Relaxed surfaces of La2PbZrO7 (Imma)

Miller indices refer to the conventional cell with roughly a = 7.7 Å, b = 7.7 Å, c = 10.9 Å. A slab's termination, or an adsorbate's site, needn't be the most stable one. Unless it was free, the lattice is the bulk crystal's, which may come from another functional.

A (101) slab (16 La, 56 O, 8 Pb and 8 Zr atoms), relaxed in r2SCAN with the first 38 atoms held:
88
Lattice="7.7175 0 0 -0.0612 13.3316 0 0 0 28.2698" pbc="T T F"
La 1.937 1.104 12.078
Pb 5.796 1.104 12.078
Pb -0.007 4.436 12.078
Zr 3.851 4.436 12.078
Pb 1.907 7.769 12.078
La 5.765 7.769 12.078
Zr -0.038 11.102 12.078
Pb 3.821 11.102 12.078
O 1.958 3.688 12.631
O 3.544 6.449 12.631
O 5.786 10.354 12.631
O 7.372 13.115 12.631
O 0.237 6.512 12.661
O 4.065 13.178 12.661
O 4.237 4.215 14.135
O 0.347 10.881 14.135
O 5.816 1.472 14.221
O 7.402 4.233 14.221
O 1.927 8.138 14.221
O 3.513 10.899 14.221
O 1.936 1.104 14.451
O 5.764 7.77 14.451
La 1.934 3.322 15.235
Zr 5.792 3.322 15.235
La -0.011 6.655 15.235
La 3.848 6.655 15.235
Zr 1.903 9.988 15.235
La 5.762 9.988 15.235
La -0.042 13.32 15.235
La 3.817 13.32 15.235
O 1.931 5.539 16.02
O 5.759 12.205 16.02
O 4.183 2.41 16.25
O 5.768 5.171 16.25
O 0.293 9.076 16.25
O 1.879 11.837 16.25
O 7.348 2.428 16.335
O 3.459 9.094 16.335
O 4.022 13.194 8.007
O 1.97 3.559 8.057
O 3.647 6.446 8.057
O 5.733 10.261 8.058
O 7.446 13.195 8.071
O 5.792 3.322 8.298
O 1.882 9.99 8.31
Zr 5.723 12.236 8.751
La 3.917 2.082 8.869
La 0.015 2.182 8.88
Zr 2.151 5.373 8.917
La 3.796 8.867 8.903
La 1.95 12.225 8.909
La 5.633 5.439 9.08
La 7.593 9.203 9.085
O 1.96 1.096 9.804
O 5.823 7.725 9.759
O 0.292 4.808 9.892
O 1.798 7.307 9.918
O 5.77 0.698 9.991
O 4.155 11.308 9.993
O 3.549 4.616 10.065
O 7.251 11.314 10.089
O 7.461 2.4 11.496
O 3.569 8.998 11.518
O 4.178 2.448 11.603
O 5.733 5.189 11.602
O 0.264 9.092 11.613
O 1.852 11.825 11.585
O 3.806 0.035 17.727
O 0.082 0.091 17.699
O 1.879 3.201 17.72
O 7.408 6.817 18.082
O 4.187 6.876 18.112
O 5.73 9.607 18.095
Zr 0.084 2.13 18.285
Zr 3.761 8.964 18.268
Pb 3.773 2.131 18.372
Pb 5.768 5.38 18.363
La 1.896 5.485 18.428
Pb 0.075 8.967 18.363
La 5.766 12.278 18.397
Pb 1.887 12.37 18.373
O 5.856 1.526 18.894
O 7.44 4.157 18.915
O 1.972 8.13 18.901
O 3.42 10.872 18.886
O 4.061 4.221 19
O 0.263 11.018 18.993
O 1.875 1.121 19.266

A (010) slab (12 La, 42 O, 6 Pb and 6 Zr atoms), relaxed in r2SCAN:
66
Lattice="7.7406 0 0 0 10.9195 0 0 0 27.8294" pbc="T T F"
O 1.807 1.291 7.973
O 5.934 1.291 7.973
Pb 0 0.14 8.23
La 3.87 10.761 8.236
O 1.564 9.549 8.544
O 6.176 9.549 8.544
O 3.87 8.778 9.783
La 1.937 2.716 10.033
La 5.804 2.716 10.033
O 3.87 4.192 10.038
O 3.87 1.136 10.06
O 0 3.961 10.123
O 0 0.991 10.183
O 0 7.503 10.154
Zr 1.855 8.37 10.188
Zr 5.886 8.37 10.188
O 2.258 6.851 11.567
O 5.482 6.851 11.567
O 1.7 9.607 11.711
O 6.041 9.607 11.711
Pb 3.87 5.411 11.838
La 0 5.479 11.814
Pb 0 0.11 12.086
La 3.87 0.168 12.137
O 2.178 4.157 12.324
O 5.562 4.157 12.324
O 1.69 1.418 12.355
O 6.05 1.418 12.355
O 3.87 1.959 13.915
Zr 1.926 2.866 13.915
Zr 5.814 2.866 13.915
O 0 3.5 13.915
O 3.87 6.398 13.915
O 0 6.789 13.915
La 1.989 8.05 13.915
La 5.752 8.05 13.915
O 3.87 9.516 13.915
O 0 9.923 13.915
O 1.69 1.418 15.475
O 6.05 1.418 15.475
O 2.178 4.157 15.506
O 5.562 4.157 15.506
Pb 0 0.11 15.744
La 3.87 0.168 15.693
Pb 3.87 5.411 15.991
La 0 5.479 16.016
O 1.7 9.607 16.119
O 6.041 9.607 16.119
O 2.258 6.851 16.262
O 5.482 6.851 16.262
O 0 0.991 17.647
Zr 1.855 8.37 17.641
Zr 5.886 8.37 17.641
O 0 3.961 17.707
O 0 7.503 17.676
O 3.87 1.136 17.77
La 1.937 2.716 17.796
La 5.804 2.716 17.796
O 3.87 4.192 17.791
O 3.87 8.778 18.047
O 1.564 9.549 19.285
O 6.176 9.549 19.285
Pb 0 0.14 19.599
La 3.87 10.761 19.593
O 1.807 1.291 19.857
O 5.934 1.291 19.857

A (101) slab (8 La, 28 O, 4 Pb and 4 Zr atoms), relaxed in r2SCAN with the first 19 atoms held:
44
Lattice="7.6868 0 0 -3.8434 6.6924 0 0 0 28.184" pbc="T T F"
Pb 0 0 11.992
Pb 3.843 0 11.992
Zr -1.922 3.346 11.992
La 1.922 3.346 11.992
O -0.33 2.077 12.545
O 4.173 2.077 12.545
O 1.922 5.87 12.575
O -1.922 3.79 14.049
O -3.514 6.526 14.135
O -0.33 6.526 14.135
O 1.922 3.345 14.365
La 0 2.238 15.149
La 3.843 2.238 15.149
Zr -1.922 5.584 15.149
La 1.922 5.584 15.149
O 5.765 1.132 15.934
O 1.922 0.686 16.25
O -0.33 4.643 16.164
O 4.173 4.643 16.164
O -0.248 2.169 7.937
O 4.091 2.169 7.937
O -1.922 5.582 8.155
La 1.922 1.127 8.767
Zr 5.765 1.387 8.792
La -0.119 4.418 8.981
La 3.963 4.418 8.981
O 1.922 3.435 9.613
O 4.313 0.082 9.73
O 7.218 0.082 9.73
O 5.765 2.995 9.926
O 1.922 0.791 11.265
O -0.351 4.611 11.412
O 4.195 4.611 11.412
O 0.145 2.274 17.567
O 3.699 2.274 17.567
O 1.922 5.445 17.589
Zr 1.922 1.206 18.237
La 5.765 1.119 18.301
Pb 0.083 4.417 18.324
Pb 3.76 4.417 18.324
O -3.457 6.536 18.779
O -0.387 6.536 18.779
O -1.922 3.638 18.857
O 1.922 3.255 19.199

A (011) slab (16 La, 56 O, 8 Pb and 8 Zr atoms), relaxed in r2SCAN with the first 38 atoms held:
88
Lattice="7.7175 0 0 0.0463 13.3938 0 0 0 28.2112" pbc="T T F"
Zr 1.876 1.149 12.024
Pb 5.735 1.149 12.024
Zr 3.817 4.498 12.024
La 7.676 4.498 12.024
Pb 1.899 7.846 12.024
Zr 5.758 7.846 12.024
La 3.84 11.195 12.024
Zr 7.699 11.195 12.024
O 3.769 0.379 12.546
O 2.261 3.163 12.5
O 5.427 3.238 12.546
O 7.651 7.076 12.546
O 1.591 9.935 12.546
O 6.143 9.86 12.5
O 1.568 1.001 14.106
O 3.793 4.839 14.106
O 5.45 7.697 14.106
O 7.675 11.536 14.106
O 5.979 1.008 14.175
O 2.143 7.705 14.175
O 7.673 4.499 14.376
O 3.837 11.196 14.376
La 3.79 0.04 15.166
Pb 7.649 0.04 15.166
La 1.872 3.388 15.166
La 5.731 3.388 15.166
Pb 3.813 6.737 15.166
La 7.672 6.737 15.166
La 1.895 10.085 15.166
La 5.754 10.085 15.166
O 3.789 2.277 15.957
O 7.671 8.974 15.957
O 7.669 1.938 16.227
O 2.176 5.776 16.227
O 5.483 5.769 16.158
O 3.833 8.635 16.227
O 1.648 12.465 16.158
O 6.058 12.473 16.227
O 1.721 3.455 8.036
O 7.627 6.876 7.961
O 1.751 10.011 7.978
O 5.926 9.991 8.021
O 7.74 13.378 8.221
O 3.77 6.768 8.271
Pb 3.66 2.403 8.619
Pb 7.686 8.923 8.625
La 1.804 5.641 8.857
La 3.789 8.976 8.864
La 0.106 2.168 9.048
La 1.753 12.146 9.026
La 5.936 12.213 9.045
La 5.71 5.869 9.075
O 3.844 11.307 9.721
O 7.476 4.46 9.788
O 5.527 1.236 9.896
O 2.201 1.255 9.945
O 1.557 8.059 9.933
O 3.909 4.141 9.969
O 6.072 8.018 10.019
O 7.702 10.881 9.998
O 0.01 1.921 11.615
O 2.199 5.749 11.573
O 5.345 5.854 11.645
O 3.855 8.628 11.557
O 6.088 12.433 11.608
O 1.526 12.532 11.609
O 3.895 13.323 17.643
O 2.087 10.14 17.748
O 5.538 10.218 17.701
O 7.71 6.323 18.037
O 6.106 3.539 18.064
O 1.459 3.596 18.059
Zr 7.668 2.133 18.187
Zr 1.95 5.648 18.176
Zr 5.698 12.281 18.198
La 3.82 2.186 18.34
Pb 5.667 5.663 18.269
Zr 3.801 8.953 18.285
La 7.595 9.102 18.309
Pb 1.945 12.275 18.299
O 6.14 0.878 18.735
O 1.557 0.981 18.807
O 3.773 4.816 18.779
O 2.405 7.53 18.752
O 5.422 7.698 18.8
O 7.609 11.586 18.775
O 3.879 11.632 19.456
O 3.886 10.285 19.909

A (100) slab (12 La, 42 O, 6 Pb and 6 Zr atoms), relaxed in r2SCAN with the first 26 atoms held:
66
Lattice="7.6868 0 0 0 10.9195 0 0 0 27.251" pbc="T T F"
La 1.922 2.73 11.69
Zr 5.765 2.73 11.69
Zr 1.922 8.19 11.69
La 5.765 8.19 11.69
O 4.173 1.375 11.973
O 7.357 1.375 11.973
O 0.33 9.545 11.973
O 3.514 9.545 11.973
Pb 0 0 13.625
Pb 3.843 0 13.625
O 1.922 1.008 13.625
O 5.765 3.557 13.625
O 1.922 4.103 13.625
La 0 5.46 13.625
La 3.843 5.46 13.625
O 5.765 6.816 13.625
O 1.922 7.362 13.625
O 5.765 9.912 13.625
O 4.173 1.375 15.278
O 7.357 1.375 15.278
O 0.33 9.545 15.278
O 3.514 9.545 15.278
La 1.922 2.73 15.561
Zr 5.765 2.73 15.561
Zr 1.922 8.19 15.561
La 5.765 8.19 15.561
O 4.047 1.422 7.654
O 7.484 1.422 7.654
La 1.922 2.722 7.88
Zr 5.765 2.468 7.981
O 4.23 4.04 8.18
O 7.3 4.04 8.18
O 1.922 4.572 9.61
O 1.922 1.494 9.741
O 5.765 1.862 9.817
Pb 3.933 5.367 9.772
Pb 7.597 5.367 9.772
O 5.765 6.435 9.784
O 1.922 9.282 9.836
La 0.037 10.829 9.787
La 3.807 10.829 9.787
O 5.765 9.679 9.919
O 0.351 6.801 11.328
O 3.492 6.801 11.328
O 4.151 4.066 11.447
O 7.379 4.066 11.447
O 4.151 4.066 15.804
O 7.379 4.066 15.804
O 0.351 6.801 15.923
O 3.492 6.801 15.923
O 5.765 9.679 17.332
O 5.765 1.862 17.434
O 1.922 9.282 17.414
O 1.922 1.494 17.51
Pb 3.933 5.367 17.479
Pb 7.597 5.367 17.479
O 5.765 6.435 17.467
La 0.037 10.829 17.463
La 3.807 10.829 17.463
O 1.922 4.572 17.641
O 4.23 4.04 19.071
O 7.3 4.04 19.071
Zr 5.765 2.468 19.269
La 1.922 2.722 19.371
O 4.047 1.422 19.597
O 7.484 1.422 19.597
